Relaxed structures: Fm-3m LiI(100) on C2/m Y2Si2O7(110)

6 cells of LiI(100) on 4 of Y2Si2O7(110), with [03-1] along [001]; the film is strained by +1.6% and −2.6% in the plane and +0.6% along its normal. The learned potential PET-MAD placed the film on the substrate, for up to three pairs of terminations. DFT then relaxed up to 6 Å on each side of the interface, with the rest of the substrate held and the rest of the film rigid, and the same atoms of each slab alone.

The interface (42 I, 42 Li, 112 O, 32 Si and 32 Y atoms), relaxed in r2SCAN+rVV10:
260
Lattice="-9.4354 0 0 -3.3193 -11.2112 0 0 0 56" pbc="T T F"
O -8.428 -8.483 7.366
O -3.711 -8.483 7.366
O -9.128 -2.878 7.366
O -4.41 -2.878 7.366
O -9.917 -10.81 7.627
O -5.199 -10.81 7.627
O -10.616 -5.205 7.627
O -5.899 -5.205 7.627
Y -6.9 -7.087 7.978
Y -2.183 -7.087 7.978
Y -7.6 -1.481 7.978
Y -2.882 -1.481 7.978
Si -9.254 -9.509 8.31
Si -4.537 -9.509 8.31
Si -9.954 -3.903 8.31
Si -5.236 -3.903 8.31
O -10.387 -8.528 9.038
O -5.67 -8.528 9.038
O -6.369 -2.922 9.038
O -1.651 -2.922 9.038
O -8.302 -10.029 9.568
O -3.584 -10.029 9.568
O -9.001 -4.424 9.568
O -4.284 -4.424 9.568
O -7.595 -6.684 9.98
O -2.878 -6.684 9.98
O -8.294 -1.078 9.98
O -3.577 -1.078 9.98
Si -12.492 -11.098 10.687
Si -7.774 -11.098 10.687
Si -8.473 -5.492 10.687
Si -3.756 -5.492 10.687
Y -10.863 -8.12 11.181
Y -6.145 -8.12 11.181
Y -6.844 -2.514 11.181
Y -2.127 -2.514 11.181
O -9.713 -6.18 11.479
O -4.995 -6.18 11.479
O -5.694 -0.574 11.479
O -0.977 -0.574 11.479
O -11.575 -10.192 11.687
O -6.858 -10.192 11.687
O -7.557 -4.586 11.687
O -2.839 -4.586 11.687
O -9.415 -8.848 12.831
O -4.697 -8.848 12.831
O -10.114 -3.242 12.831
O -5.396 -3.242 12.831
O -7.291 -7.194 12.861
O -2.573 -7.194 12.861
O -7.99 -1.589 12.861
O -3.272 -1.589 12.861
Y -10.135 -10.925 13.259
Y -5.417 -10.925 13.259
Y -10.834 -5.319 13.259
Y -6.116 -5.319 13.259
Si -8.49 -7.849 13.732
Si -3.773 -7.849 13.732
Si -9.19 -2.243 13.732
Si -4.472 -2.243 13.732
O -9.415 -6.705 14.44
O -4.697 -6.705 14.44
O -5.396 -1.099 14.44
O -0.678 -1.099 14.44
O -7.776 -8.731 14.907
O -3.058 -8.731 14.907
O -8.475 -3.125 14.907
O -3.757 -3.125 14.907
O -10.855 -10.757 15.373
O -6.137 -10.757 15.373
O -6.836 -5.151 15.373
O -2.119 -5.151 15.373
Si -11.779 -9.613 16.081
Si -7.061 -9.613 16.081
Si -7.76 -4.008 16.081
Si -3.043 -4.008 16.081
Y -10.135 -6.537 16.554
Y -5.417 -6.537 16.554
Y -6.116 -0.932 16.554
Y -1.398 -0.932 16.554
O -8.261 -10.268 16.953
O -3.543 -10.268 16.953
O -10.855 -8.614 16.982
O -6.137 -8.614 16.982
O -8.96 -4.662 16.953
O -4.242 -4.662 16.953
O -6.836 -3.008 16.982
O -2.119 -3.008 16.982
O -8.715 -7.285 18.215
O -3.998 -7.285 18.215
O -6.591 -5.632 18.244
O -1.874 -5.632 18.244
O -9.415 -1.68 18.215
O -4.697 -1.68 18.215
O -7.291 -0.026 18.244
O -2.573 -0.026 18.244
Y -9.435 -9.362 18.643
Y -4.718 -9.362 18.643
Y -10.135 -3.756 18.643
Y -5.417 -3.756 18.643
Si -7.791 -6.286 19.115
Si -3.073 -6.286 19.115
Si -8.49 -0.68 19.115
Si -3.773 -0.68 19.115
O -8.016 -10.748 19.824
O -3.298 -10.748 19.824
O -8.715 -5.142 19.824
O -3.998 -5.142 19.824
O -7.077 -7.168 20.29
O -2.359 -7.168 20.29
O -7.776 -1.563 20.29
O -3.058 -1.563 20.29
O -10.155 -9.194 20.756
O -5.438 -9.194 20.756
O -6.137 -3.588 20.756
O -1.419 -3.588 20.756
Si -11.08 -8.05 21.465
Si -6.362 -8.05 21.465
Si -7.061 -2.445 21.465
Si -2.344 -2.445 21.465
Y -8.736 -10.58 21.938
Y -4.019 -10.58 21.938
Y -9.435 -4.975 21.938
Y -4.718 -4.975 21.938
O -7.562 -8.705 22.336
O -2.844 -8.705 22.336
O -8.261 -3.099 22.336
O -3.543 -3.099 22.336
O -10.155 -7.051 22.366
O -5.438 -7.051 22.366
O -6.137 -1.446 22.366
O -1.419 -1.446 22.366
O -7.972 -5.705 23.424
O -8.728 -0.102 23.437
O -3.291 -5.709 23.465
O -3.995 -0.071 23.592
O -9.855 -9.741 23.729
O -5.17 -9.669 23.725
O -10.538 -4.112 23.749
O -5.867 -4.046 23.681
Y -8.662 -7.78 23.969
Y -9.345 -2.178 24.039
Y -4.678 -2.169 24.007
Y -3.979 -7.795 24.057
Si -11.098 -10.475 24.465
Si -7.033 -4.867 24.457
Si -2.374 -4.817 24.468
Si -6.398 -10.334 24.567
O -3.239 -3.671 25.246
O -11.934 -9.348 25.299
O -7.286 -9.169 25.298
O -6.268 -6.089 25.268
O -7.93 -3.82 25.354
O -7.303 -0.574 25.37
O -1.881 -6.02 25.496
O -2.438 -0.147 25.674
O -8.923 -7.026 25.997
O -9.95 -1.854 26.205
O -5.168 -1.857 26.163
O -4.364 -7.535 26.275
Si -5.58 -6.512 26.7
Si -10.235 -6.361 26.673
Si -6.355 -0.848 26.705
Si -1.578 -0.785 26.907
O -9.147 -10.637 27.195
Y -8.176 -8.718 27.316
Y -8.738 -3.261 27.327
Y -3.991 -3.3 27.268
Y -3.027 -8.895 27.392
O -5.096 -5.16 27.443
O -10.021 -5.039 27.576
O -4.093 -10.832 27.716
O -10.684 -7.577 27.667
O -6.577 -7.27 27.708
O -7.192 -1.754 27.767
O -2.562 -1.694 27.827
Li -5.949 -6.019 29.126
Li -10.67 -6.198 29.172
Li -3.948 -10.931 29.637
Li -7.013 -1.495 29.6
Li -2.881 -1.47 29.653
I -6.649 -10.017 30.019
I -10.775 -10.124 30.106
I -3.671 -7.127 30.059
I -4.918 -3.155 30.299
I -9.714 -2.394 30.292
I -8.341 -6.125 30.575
Li -8.704 -8.718 31.215
I -3.562 -10.484 33.585
Li -8.475 -5.719 33.583
I -1.923 -4.848 33.575
Li -2.895 -7.593 33.729
I -5.639 -6.747 33.7
I -7.583 -2.976 33.692
I -3.927 -1.069 33.67
I -9.352 -8.618 33.776
Li -4.731 -3.91 33.782
Li -1.019 -2.102 33.806
Li -6.253 -9.583 33.872
Li -6.809 -0.238 33.864
Li -3.561 -10.463 36.685
I -6.429 -9.529 36.685
Li -9.298 -8.594 36.685
I -2.731 -7.66 36.685
Li -5.599 -6.726 36.685
I -8.468 -5.792 36.685
Li -1.901 -4.857 36.685
I -4.77 -3.923 36.685
Li -7.638 -2.989 36.685
I -1.071 -2.054 36.685
Li -3.94 -1.12 36.685
I -6.808 -0.186 36.685
I -3.561 -10.463 39.688
Li -6.429 -9.529 39.688
I -9.298 -8.594 39.688
Li -2.731 -7.66 39.688
I -5.599 -6.726 39.688
Li -8.468 -5.792 39.688
I -1.901 -4.857 39.688
Li -4.77 -3.923 39.688
I -7.638 -2.989 39.688
Li -1.071 -2.054 39.688
I -3.94 -1.12 39.688
Li -6.808 -0.186 39.688
Li -3.561 -10.463 42.691
I -6.429 -9.529 42.691
Li -9.298 -8.594 42.691
I -2.731 -7.66 42.691
Li -5.599 -6.726 42.691
I -8.468 -5.792 42.691
Li -1.901 -4.857 42.691
I -4.77 -3.923 42.691
Li -7.638 -2.989 42.691
I -1.071 -2.054 42.691
Li -3.94 -1.12 42.691
I -6.808 -0.186 42.691
I -3.556 -10.463 45.62
I -9.293 -8.595 45.62
I -5.595 -6.726 45.62
I -1.896 -4.857 45.62
I -7.633 -2.989 45.62
I -3.935 -1.12 45.62
Li -6.412 -9.524 45.754
Li -2.713 -7.655 45.754
Li -8.45 -5.787 45.754
Li -4.752 -3.918 45.754
Li -1.054 -2.05 45.754
Li -6.791 -0.181 45.754
Li -3.556 -10.462 48.417
Li -9.293 -8.593 48.417
Li -5.594 -6.724 48.417
Li -1.896 -4.856 48.417
Li -7.633 -2.987 48.417
Li -3.935 -1.119 48.417
I -6.423 -9.531 48.692
I -2.725 -7.663 48.692
I -8.462 -5.794 48.692
I -4.764 -3.926 48.692
I -1.065 -2.057 48.692
I -6.802 -0.189 48.692

The strained slab of Fm-3m LiI(100) alone (42 I and 42 Li atoms), relaxed in r2SCAN+rVV10:
84
Lattice="-9.4354 0 0 -3.3193 -11.2112 0 0 0 32" pbc="T T F"
I -6.435 -9.527 6.997
I -2.737 -7.658 6.997
I -8.474 -5.789 6.997
I -4.776 -3.921 6.997
I -1.077 -2.052 6.997
I -6.814 -0.184 6.997
Li -3.569 -10.459 7.271
Li -9.306 -8.59 7.271
Li -5.607 -6.722 7.271
Li -1.909 -4.853 7.271
Li -7.646 -2.985 7.271
Li -3.948 -1.116 7.271
Li -6.437 -9.523 9.937
Li -2.739 -7.655 9.937
Li -8.476 -5.786 9.937
Li -4.777 -3.918 9.937
Li -1.079 -2.049 9.937
Li -6.816 -0.181 9.937
I -3.569 -10.46 10.069
I -9.306 -8.591 10.069
I -5.608 -6.723 10.069
I -1.91 -4.854 10.069
I -7.647 -2.986 10.069
I -3.948 -1.117 10.069
Li -3.573 -10.459 12.996
I -6.441 -9.525 12.996
Li -9.31 -8.59 12.996
I -2.743 -7.656 12.996
Li -5.612 -6.722 12.996
I -8.48 -5.788 12.996
Li -1.913 -4.853 12.996
I -4.782 -3.919 12.996
Li -7.65 -2.985 12.996
I -1.083 -2.05 12.996
Li -3.952 -1.116 12.996
I -6.821 -0.182 12.996
I -3.573 -10.459 15.999
Li -6.441 -9.525 15.999
I -9.31 -8.59 15.999
Li -2.743 -7.656 15.999
I -5.612 -6.722 15.999
Li -8.48 -5.788 15.999
I -1.913 -4.853 15.999
Li -4.782 -3.919 15.999
I -7.65 -2.985 15.999
Li -1.083 -2.05 15.999
I -3.952 -1.116 15.999
Li -6.821 -0.182 15.999
Li -3.573 -10.459 19.003
I -6.441 -9.525 19.003
Li -9.31 -8.59 19.003
I -2.743 -7.656 19.003
Li -5.612 -6.722 19.003
I -8.48 -5.788 19.003
Li -1.913 -4.853 19.003
I -4.782 -3.919 19.003
Li -7.65 -2.985 19.003
I -1.083 -2.05 19.003
Li -3.952 -1.116 19.003
I -6.821 -0.182 19.003
I -3.568 -10.459 21.931
I -9.305 -8.591 21.931
I -5.607 -6.722 21.931
I -1.909 -4.854 21.931
I -7.646 -2.985 21.931
I -3.947 -1.116 21.931
Li -6.424 -9.52 22.065
Li -2.725 -7.652 22.065
Li -8.462 -5.783 22.065
Li -4.764 -3.914 22.065
Li -1.066 -2.046 22.065
Li -6.803 -0.177 22.065
Li -3.568 -10.458 24.729
Li -9.305 -8.589 24.729
Li -5.607 -6.72 24.729
Li -1.908 -4.852 24.729
Li -7.645 -2.983 24.729
Li -3.947 -1.115 24.729
I -6.436 -9.527 25.003
I -2.737 -7.659 25.003
I -8.474 -5.79 25.003
I -4.776 -3.922 25.003
I -1.077 -2.053 25.003
I -6.815 -0.185 25.003
